Relaxed point defects in AgVO3 (C2/c)

Each is one defect in a periodic cell, named by the atoms that it adds and removes. Nearby atoms may have rearranged, and its site needn't be the most stable one. Unless it was free, the lattice is the bulk crystal's, which may come from another functional.

One O vacancy (Ag12O35V12), relaxed in r2SCAN:
59
Lattice="0 -9.9875 0 -9.1636 0 -4.4952 15.9835 14.9813 -1.6209" pbc="T T T"
O 5.377 9.675 -5.859
O 8.012 7.616 -5.464
O 2.478 2.599 -4.979
V 8.47 9.152 -5.016
O 2.845 9.182 -4.789
O -5.236 -0.167 -4.713
Ag 6.468 2.59 -4.739
V 3.054 4.075 -4.464
O -2.79 -2.276 -4.388
Ag 6.746 5.81 -4.418
V 4.471 9.189 -4.385
Ag 1.127 7.587 -4.302
O -2.621 4.128 -4.182
Ag 1.102 0.85 -4.098
O 4.644 3.942 -4.06
O -7.828 -0.903 -4.026
V -2.27 -0.781 -3.914
V -0.996 4.147 -3.877
O 4.925 7.7 -3.883
Ag -4.237 -4.082 -3.693
O 9.7 5.374 -3.657
O -0.64 -0.851 -3.554
O 7.527 9.66 -3.589
Ag -4.233 -7.457 -3.535
V -6.277 -0.792 -3.437
O -0.499 2.631 -3.438
O 12.716 10.813 -3.15
O 4.705 0.395 -3.064
O 12.613 7.368 -3.075
O -5.759 -2.293 -2.964
O 2.151 4.624 -3.033
O -5.914 -5.825 -2.929
O 7.376 2.354 -2.707
V 13.08 5.835 -2.631
Ag 10.962 12.406 -2.554
O -0.735 -4.693 -2.549
O -3.105 -0.247 -2.425
Ag 11.054 9.097 -2.427
O 1.887 -2.671 -2.223
V 7.729 0.805 -2.219
V 8.809 5.822 -2.231
O 2.22 1.027 -2.055
Ag 6.057 4.257 -2.128
O 14.672 5.806 -2.139
Ag 6.279 6.963 -2.055
O 9.33 0.724 -1.768
O 9.197 7.336 -1.766
V 2.401 -4.166 -1.715
V 3.821 0.969 -1.631
Ag 0.359 -0.873 -1.543
Ag 0.321 2.336 -1.383
O 4.007 -4.109 -1.324
O 12.053 5.294 -1.284
O 4.353 2.476 -1.202
V -1.659 -4.167 -1.102
O 8.989 4.688 -0.923
O 6.751 0.358 -0.794
O -1.196 -2.637 -0.671
O 1.492 -4.677 -0.255

Mo in place of one V atom (Ag12MoO36V11, charge +1), relaxed in r2SCAN:
60
Lattice="0 -9.9875 0 -9.1636 0 -4.4952 6.8198 -4.9938 -6.1161" pbc="T T T"
O -0.973 -5.908 -9.935
Mo -0.861 -10.783 -9.555
Ag -2.792 -4.216 -9.173
Ag -2.751 -7.361 -9.142
O -4.526 -5.875 -8.521
O -4.21 -12.37 -8.36
O 0.814 -4.753 -8.132
O -1.738 -10.334 -8.009
O 3.417 -12.606 -7.719
O -4.432 -9.62 -7.517
O 3.616 -9.272 -7.523
V 3.843 -14.147 -7.206
O -1.743 -4.134 -7.199
O -1.904 -7.568 -7.114
Ag 1.936 -10.847 -6.99
Ag 1.879 -7.593 -7.032
O 5.451 -14.15 -6.719
V -0.128 -4.124 -6.747
V -1.494 -9.116 -6.638
O 0.342 -12.532 -6.41
Ag -3.519 -5.837 -6.439
O 0.139 -9.186 -6.299
V -6.826 -4.119 -6.278
Ag -3.429 -2.584 -6.321
V -5.415 -9.145 -6.105
O 5.567 -10.35 -5.769
O 2.864 -4.639 -5.795
O -5.223 -4.16 -5.824
O -4.996 -7.597 -5.604
O 0.012 -5.193 -5.316
O -2.382 -9.59 -5.172
O 2.563 -7.393 -4.978
O 2.952 -10.78 -4.838
O -5.234 -10.355 -4.783
O -7.794 -4.535 -4.775
V 3.027 -5.859 -4.484
Ag 1.139 -12.322 -4.367
V 4.549 -10.822 -4.357
O -2.523 -2.354 -4.352
O -2.585 -5.64 -4.323
Ag 1.161 -9.121 -4.207
O -8.096 -7.378 -3.983
V -0.949 -5.75 -3.919
V -2.137 -10.793 -3.848
Ag -4.117 -7.474 -3.633
O -0.573 -7.34 -3.584
Ag -4.132 -4.05 -3.644
O -0.505 -10.726 -3.44
V -6.176 -0.919 -3.375
O -6.009 -5.823 -3.012
O 2.099 -5.363 -3.038
O -5.704 -2.486 -2.958
O -0.684 -4.696 -2.486
O -3.11 -10.357 -2.418
O 1.926 -2.595 -2.324
O 2.143 -9.174 -2.081
Ag 0.282 -7.836 -1.605
Ag 0.407 -0.961 -1.372
V -1.575 -4.204 -1.023
O -1.172 -2.637 -0.588

Mo in place of one V atom (Ag12MoO36V11, charge -1), loosely relaxed in r2SCAN:
60
Lattice="0 -9.9875 0 -9.1636 0 -4.4952 6.8198 -4.9938 -6.1161" pbc="T T T"
O -1.029 -5.841 -9.925
Mo -1.006 -10.755 -9.609
Ag -2.771 -4.208 -9.22
Ag -2.733 -7.378 -9.101
O -4.52 -5.836 -8.563
O -4.117 -12.381 -8.341
O 0.803 -4.695 -8.143
O -1.774 -10.278 -7.998
O 3.373 -12.578 -7.765
O -4.475 -9.625 -7.551
O 3.671 -9.312 -7.435
V 3.799 -14.12 -7.244
O -1.74 -4.092 -7.212
O -1.92 -7.536 -7.052
Ag 1.872 -10.815 -7.034
Ag 1.883 -7.588 -7.044
O 5.407 -14.129 -6.757
V -0.13 -4.099 -6.74
V -1.482 -9.106 -6.618
Ag -3.53 -5.873 -6.449
O 0.335 -12.513 -6.343
V -6.765 -4.117 -6.267
Ag -3.445 -2.618 -6.278
O 0.154 -9.211 -6.231
V -5.482 -9.181 -6.14
O 5.749 -10.379 -5.756
O 2.824 -4.626 -5.827
O -5.165 -4.296 -5.77
O -5.105 -7.625 -5.622
O -0.013 -5.196 -5.326
O -2.417 -9.682 -5.202
O 2.583 -7.391 -5.006
O 3.068 -10.873 -4.938
O -7.848 -4.495 -4.857
O -5.294 -10.368 -4.808
V 3.021 -5.834 -4.507
V 4.639 -10.842 -4.378
Ag 1.199 -12.247 -4.32
O -2.612 -5.64 -4.318
O -2.619 -2.429 -4.283
Ag 1.164 -9.142 -4.209
O -8.066 -7.409 -4.037
V -2.206 -10.838 -3.853
V -0.971 -5.75 -3.927
Ag -4.291 -7.37 -3.632
O -0.596 -7.347 -3.585
Ag -4.224 -4.115 -3.528
O -0.567 -10.795 -3.44
V -6.222 -0.886 -3.369
O 2.115 -5.356 -3.06
O -6.117 -5.717 -3.042
O -5.782 -2.46 -2.917
O -0.693 -4.677 -2.512
O -3.178 -10.341 -2.44
O 2.07 -2.56 -2.308
O 2.063 -9.257 -2.127
Ag 0.263 -7.752 -1.609
Ag 0.399 -0.966 -1.394
V -1.507 -4.202 -1.001
O -1.133 -2.622 -0.558

Mo in place of one V atom (Ag12MoO36V11, atomic moments summing to 0.9 μB), loosely relaxed in r2SCAN:
60
Lattice="0 -9.9875 0 -9.1636 0 -4.4952 6.8198 -4.9938 -6.1161" pbc="T T T"
Mo -0.871 -10.782 -9.574
Ag -2.78 -4.202 -9.186
Ag -2.747 -7.354 -9.139
O -4.538 -5.863 -8.549
O -4.188 -12.367 -8.344
O 0.813 -4.744 -8.135
O -1.72 -10.287 -8.029
O 3.397 -12.593 -7.71
O -4.429 -9.613 -7.527
O 3.627 -9.279 -7.506
V 3.825 -14.14 -7.214
O -1.74 -4.133 -7.203
O -1.905 -7.53 -7.11
Ag 1.903 -10.825 -6.976
Ag 1.872 -7.59 -7.034
O 5.429 -14.14 -6.715
V -0.129 -4.13 -6.743
V -1.472 -9.088 -6.641
Ag -3.523 -5.854 -6.455
O 0.337 -12.543 -6.376
O 0.162 -9.188 -6.261
V -6.8 -4.111 -6.283
Ag -3.437 -2.603 -6.292
V -5.405 -9.151 -6.106
O 5.588 -10.366 -5.774
O 2.831 -4.649 -5.822
O -5.185 -4.229 -5.828
O -4.997 -7.602 -5.606
O 0.001 -5.221 -5.327
O -2.384 -9.61 -5.179
O 2.555 -7.413 -4.981
O 2.974 -10.798 -4.844
O -5.224 -10.357 -4.781
O -7.819 -4.559 -4.819
V 3.008 -5.862 -4.495
V 4.568 -10.825 -4.358
Ag 1.147 -12.343 -4.347
O -2.592 -5.641 -4.319
O -2.511 -2.366 -4.336
Ag 1.167 -9.136 -4.183
O -8.052 -7.416 -3.99
V -2.142 -10.785 -3.858
V -0.957 -5.753 -3.917
O -7.789 -0.904 -3.829
Ag -4.166 -7.432 -3.615
Ag -4.154 -4.067 -3.628
O -0.597 -7.338 -3.547
O -0.504 -10.703 -3.443
V -6.175 -0.913 -3.377
O 2.088 -5.369 -3.066
O -5.995 -5.814 -3.018
O -5.71 -2.48 -2.957
O -0.697 -4.675 -2.504
O -3.128 -10.34 -2.429
O 1.941 -2.569 -2.312
O 2.152 -9.186 -2.077
Ag 0.292 -7.825 -1.59
Ag 0.407 -0.961 -1.382
V -1.562 -4.206 -1.019
O -1.171 -2.635 -0.579
